CsRbPdCuCl6 (I-4m2)

CsRbPdCuCl6 was built from Cs2PdCuCl6 (I4/mmm; itself a constructed crystal) by replacing 50% of the Cs by Rb in an ordered pattern.

Our DFT code relaxed the cell in r2SCAN, with our DFT code's soft PAW datasets, plane waves to 500 eV, Gaussian smearing of 0.1 eV. A copy was also relaxed with the hybrid HSE06 (our DFT code), PBEsol (our DFT code) and the machine-learned potential SevenNet-l3i5.

Computing times, on virtual CPUs of a shared Intel Xeon server
Method | k-points | One run
r2SCAN (our DFT code) | 6×6×6 | 4.1 min on 1 CPU
PBEsol (our DFT code) | 6×6×6 | 1.9 min on 1 CPU
MGGAC (VASP) | 6×6×6 | not given
r2SCAN+rVV10 (VASP) | 6×6×6 | not given
HISS (our DFT code) | 6×6×6 | 3.5 min on 8 CPUs
HSE06 (our DFT code) | 6×6×6 | 3.8 min on 8 CPUs
SevenNet-l3i5 | n/a | 1.7 s on 1 CPU
One run is the wall time to compute the 10-atom cell from scratch, at fixed geometry with those k-points, plus any analysis of its bands, orbitals and charges, which differs between methods.

A machine-learned potential finds that this structure, once disturbed, distorts and gains at least 7 meV per atom. HSE06 tends to make a metal's bands too wide and its moments too large, so a GGA is often nearer to measurement. The density of states is a broadened average over interpolated bands, and can be 20% or more from the value at the Fermi level itself.

The crystal is tetragonal (I-4m2). Its primitive cell in extended XYZ format, in Å:
10
Lattice="-3.529 3.529 4.9634 3.529 -3.529 4.9634 3.529 3.529 -4.9634" pbc="T T T"
Cl 0 0 2.253
Cl 0 0 7.674
Cl 1.84 1.84 0
Cl 1.689 1.689 4.963
Cl 1.689 -1.689 4.963
Cl -1.689 1.689 4.963
Cu 0 0 0
Pd 0 0 4.963
Rb 0 3.529 2.482
Cs 3.529 0 2.482

Method | Formation energy (eV/atom) | Volume per atom (Å³) | Density of states within 0.4 eV of E_F (states/eV per atom)
r2SCAN | −1.365 | 24.73 | 0.23
HSE06 | −1.206 | 26.24 | 0.21
PBEsol | −1.194 | 23.27 | 0.21
SevenNet-l3i5 | −1.162 | 27.63 | n/a

It has no band gap in r2SCAN, and the states at the Fermi level are mainly Cl p and Pd d. It has none in HISS or HSE06 either. PBEsol+DMFT in the program w2dynamics has no result, as it moved more charge than its fixed density allows.

At 0 K, r2SCAN finds no imaginary vibration at the zone centre, though PBEsol finds it unstable against strain.